Relaxed surfaces of Y4Ni3Al16 (P4/mmm)

Miller indices refer to the conventional cell with roughly a = 6.1 Å, c = 11.1 Å. A slab's termination, or an adsorbate's site, needn't be the most stable one. Unless it was free, the lattice is the bulk crystal's, which may come from another functional.

A (001) slab (16 Al, 3 Ni and 4 Y atoms), relaxed in r2SCAN with the first 6 atoms held:
23
Lattice="6.0255 0 0 0 6.0255 0 0 0 24.2458" pbc="T T F"
Al 1.523 1.523 11.875
Al 4.502 1.523 11.875
Al 1.523 4.502 11.875
Al 4.502 4.502 11.875
Ni 3.013 0 13.179
Ni 0 3.013 13.179
Al 1.62 1.62 7.441
Al 4.405 1.62 7.441
Al 1.62 4.405 7.441
Al 4.405 4.405 7.441
Ni 0 0 7.933
Y 3.013 0 9.68
Y 0 3.013 9.68
Al 3.013 3.013 9.813
Al 0 0 10.189
Al 1.5 1.5 14.478
Al 4.526 1.5 14.478
Al 1.5 4.526 14.478
Al 4.526 4.526 14.478
Al 0 0 16.291
Al 3.013 3.013 16.265
Y 3.013 0 16.629
Y 0 3.013 16.629

A (110) slab (48 Al, 9 Ni and 12 Y atoms), relaxed in r2SCAN with the first 23 atoms held:
69
Lattice="8.5213 0 0 0 11.0589 0 0 0 26.1953" pbc="T T F"
Al 4.261 0 11.911
Al 4.261 4.225 12.131
Al 4.261 6.834 12.131
Y 2.13 2.113 12.154
Y 6.391 2.113 12.154
Al 0 4.225 12.178
Ni 2.13 5.529 12.154
Ni 6.391 5.529 12.154
Al 0 6.834 12.178
Y 2.13 8.946 12.154
Y 6.391 8.946 12.154
Al 0 0 12.398
Al 1.887 0 14.285
Ni 4.261 0 14.285
Al 6.635 0 14.285
Al 0 2.185 14.285
Al 4.261 2.428 14.285
Al 2.107 4.225 14.285
Al 6.415 4.225 14.285
Al 2.107 6.834 14.285
Al 6.415 6.834 14.285
Al 4.261 8.631 14.285
Al 0 8.874 14.285
Al 0 0 7.747
Y 2.111 2.173 7.788
Y 6.41 2.173 7.788
Y 2.111 8.886 7.788
Y 6.41 8.886 7.788
Al 4.261 0 7.994
Al 4.261 4.246 8.031
Al 0 4.267 7.96
Al 0 6.792 7.96
Al 4.261 6.813 8.031
Ni 2.138 5.529 8.114
Ni 6.383 5.529 8.114
Al 2.36 0 9.932
Al 6.161 0 9.932
Al 4.261 2.123 9.951
Al 0 2.372 9.983
Al 2.137 4.206 10.045
Al 6.385 4.206 10.045
Al 2.137 6.852 10.045
Al 6.385 6.852 10.045
Al 0 8.687 9.983
Al 4.261 8.936 9.951
Ni 0 0 10.121
Al 0 0 16.091
Y 2.104 2.088 16.444
Y 6.417 2.088 16.444
Ni 2.125 5.529 16.364
Ni 6.396 5.529 16.364
Y 2.104 8.971 16.444
Y 6.417 8.971 16.444
Al 0 4.22 16.468
Al 4.261 4.215 16.476
Al 0 6.839 16.468
Al 4.261 6.844 16.476
Al 4.261 0 16.756
Ni 0 0 18.339
Al 4.261 2.195 18.586
Al 2.138 4.223 18.551
Al 6.383 4.223 18.551
Al 2.138 6.836 18.551
Al 6.383 6.836 18.551
Al 4.261 8.864 18.586
Al 0 2.363 18.681
Al 0 8.696 18.681
Al 2.322 0 18.76
Al 6.199 0 18.76

A (102) slab (48 Al, 9 Ni and 12 Y atoms), relaxed in r2SCAN with the first 26 atoms held:
69
Lattice="6.0255 0 0 0 16.3562 0 0 0 27.1002" pbc="T T F"
Al 1.679 10.68 11.302
Al 4.347 10.68 11.302
Y 3.013 13.345 11.724
Al 0 13.558 11.956
Ni 0 1.519 12.204
Al 1.523 3.498 12.158
Al 4.502 3.498 12.158
Al 1.523 15.896 12.25
Al 4.502 15.896 12.25
Al 0 5.836 12.453
Y 3.013 6.049 12.684
Al 1.679 8.714 13.106
Al 4.347 8.714 13.106
Y 0 11.126 13.761
Al 3.013 11.174 13.814
Al 1.523 1.303 14.172
Al 4.502 1.303 14.172
Ni 0 7.477 14.241
Ni 3.013 15.655 14.241
Al 1.523 13.651 14.31
Al 4.502 13.651 14.31
Y 0 3.829 14.721
Al 3.013 3.78 14.669
Al 1.679 6.24 15.376
Al 4.347 6.24 15.376
Y 3.013 8.906 15.798
Y 3.013 1.434 7.643
Al 0 1.754 7.762
Al 1.542 7.759 8.048
Al 4.483 7.759 8.048
Al 1.489 4.017 8.119
Al 4.536 4.017 8.119
Ni 0 5.959 8.411
Al 0 10.25 8.366
Y 3.013 10.418 8.58
Al 1.667 13.165 8.841
Al 4.359 13.165 8.841
Y 0 15.581 9.63
Al 3.013 15.602 9.731
Al 1.549 5.684 10.13
Al 4.476 5.684 10.13
Al 1.474 1.785 10.179
Al 4.552 1.785 10.179
Ni 3.013 3.705 10.237
Ni 0 11.953 10.151
Al 3.013 8.221 10.606
Y 0 8.24 10.703
Al 0 9.153 16.015
Ni 0 13.464 16.2
Al 1.496 11.535 16.313
Al 4.529 11.535 16.313
Al 1.542 15.361 16.257
Al 4.483 15.361 16.257
Al 0 1.308 16.41
Y 3.013 1.58 16.837
Al 1.666 4.338 17.324
Al 4.359 4.338 17.324
Al 3.013 6.689 17.88
Y 0 6.838 17.913
Ni 0 2.856 18.142
Ni 3.013 11.307 18.074
Al 1.472 9.544 18.432
Al 4.553 9.544 18.432
Al 1.453 13.2 18.378
Al 4.573 13.2 18.378
Al 3.013 15.434 18.68
Y 0 15.939 18.765
Al 1.731 2.675 19.581
Al 4.294 2.675 19.581

A (203) slab (80 Al, 15 Ni and 20 Y atoms), relaxed in r2SCAN with the first 36 atoms held:
115
Lattice="6.0255 0 0 0 28.5649 0 0 0 26.1672" pbc="T T F"
Ni 3.013 4.281 11.149
Ni 0 18.564 11.149
Al 1.679 11.314 11.283
Al 4.347 11.314 11.283
Y 3.013 14.012 11.32
Y 0 28.295 11.32
Al 3.013 28.35 11.365
Al 1.523 2.308 11.503
Al 4.502 2.308 11.503
Al 0 14.256 11.519
Al 1.523 16.611 11.477
Al 4.502 16.611 11.477
Ni 0 24.752 12.316
Al 0 6.683 13.112
Al 1.523 18.631 13.128
Al 4.502 18.631 13.128
Al 1.523 4.327 13.154
Al 4.502 4.327 13.154
Y 3.013 6.927 13.311
Al 1.679 9.625 13.348
Al 4.347 9.625 13.348
Y 0 21.209 13.311
Al 3.013 21.154 13.266
Ni 0 2.375 13.482
Ni 3.013 16.657 13.482
Al 1.679 23.69 13.615
Al 4.347 23.69 13.615
Y 0 12.106 13.653
Al 3.013 12.161 13.698
Y 3.013 26.388 13.653
Al 1.523 0.422 13.81
Al 4.502 0.422 13.81
Al 1.523 14.684 13.836
Al 4.502 14.684 13.836
Al 0 26.632 13.852
Ni 0 8.563 14.648
Ni 0 0.081 8.067
Al 0 10.457 8.44
Al 1.553 7.973 8.475
Al 4.472 7.973 8.475
Al 1.668 13.45 8.486
Al 4.357 13.45 8.486
Al 1.471 22.118 8.469
Al 4.555 22.118 8.469
Y 3.013 10.683 8.624
Y 0 24.845 8.598
Al 3.013 24.922 8.598
Al 1.705 27.365 8.769
Al 4.32 27.365 8.769
Y 3.013 1.634 8.918
Al 3.013 16.046 8.891
Al 1.533 4.334 9.044
Al 4.492 4.334 9.044
Y 0 15.915 9.03
Al 1.527 18.505 9.024
Al 4.498 18.505 9.024
Al 0 2.103 9.082
Ni 0 6.249 9.087
Ni 3.013 20.427 9.074
Ni 0 12.4 9.947
Al 1.541 6.209 10.842
Al 4.484 6.209 10.842
Al 1.49 20.442 10.838
Al 4.535 20.442 10.838
Al 0 22.845 10.812
Al 3.013 8.784 10.94
Y 0 8.819 11.034
Y 3.013 23.079 11.006
Al 1.678 25.797 10.973
Al 4.347 25.797 10.973
Al 1.478 2.402 15.522
Al 4.548 2.402 15.522
Al 1.547 16.695 15.517
Al 4.478 16.695 15.517
Al 0 19.106 15.487
Y 0 5.003 15.644
Al 3.013 4.958 15.643
Ni 0 14.805 15.747
Y 3.013 19.318 15.704
Ni 3.013 0.508 15.767
Al 1.639 22 15.774
Al 4.387 22 15.774
Y 0 24.54 15.934
Al 1.675 7.461 16.013
Al 4.35 7.461 16.013
Y 3.013 10.196 16.005
Al 3.013 24.538 16.041
Al 1.484 12.885 16.119
Al 4.541 12.885 16.119
Al 1.544 27.147 16.134
Al 4.481 27.147 16.134
Al 0 10.477 16.153
Ni 0 20.897 17.132
Ni 3.013 12.9 17.879
Al 1.515 14.815 17.942
Al 4.51 14.815 17.942
Y 0 17.407 17.95
Ni 0 27.122 17.884
Al 1.493 0.479 17.963
Al 4.532 0.479 17.963
Al 0 2.913 17.989
Y 3.013 3.07 18.013
Al 3.013 17.264 18.104
Al 1.562 5.794 18.265
Al 4.464 5.794 18.265
Y 0 8.462 18.335
Al 3.013 8.225 18.411
Y 3.013 22.655 18.394
Al 1.455 11.226 18.493
Al 4.57 11.226 18.493
Al 0 22.912 18.539
Al 1.554 25.387 18.493
Al 4.471 25.387 18.493
Al 1.677 19.852 18.555
Al 4.348 19.852 18.555
